Relaxed crystal structures

GeSb2Te4 (R3m), relaxed in r2SCAN+rVV10:
{"group": "R3m", "cell": {"a": 4.243, "c": 41.948}, "sites": [["Ge", "3a", 0, 0, 0], ["Sb", "3a", 0, 0, 0.1452], ["Sb", "3a", 0, 0, 0.5739], ["Te", "3a", 0, 0, 0.2821], ["Te", "3a", 0, 0, 0.4379], ["Te", "3a", 0, 0, 0.7], ["Te", "3a", 0, 0, 0.8603]]}

Ge2Sb2Te5 (P-3m1), relaxed in r2SCAN+rVV10:
{"group": "P-3m1", "cell": {"a": 4.212, "c": 17.706}, "sites": [["Ge", "2c", 0, 0, 0.3343], ["Sb", "2d", "1/3", "2/3", 0.1138], ["Te", "1a", 0, 0, 0], ["Te", "2d", "1/3", "2/3", 0.4136], ["Te", "2d", "1/3", "2/3", 0.7878]]}
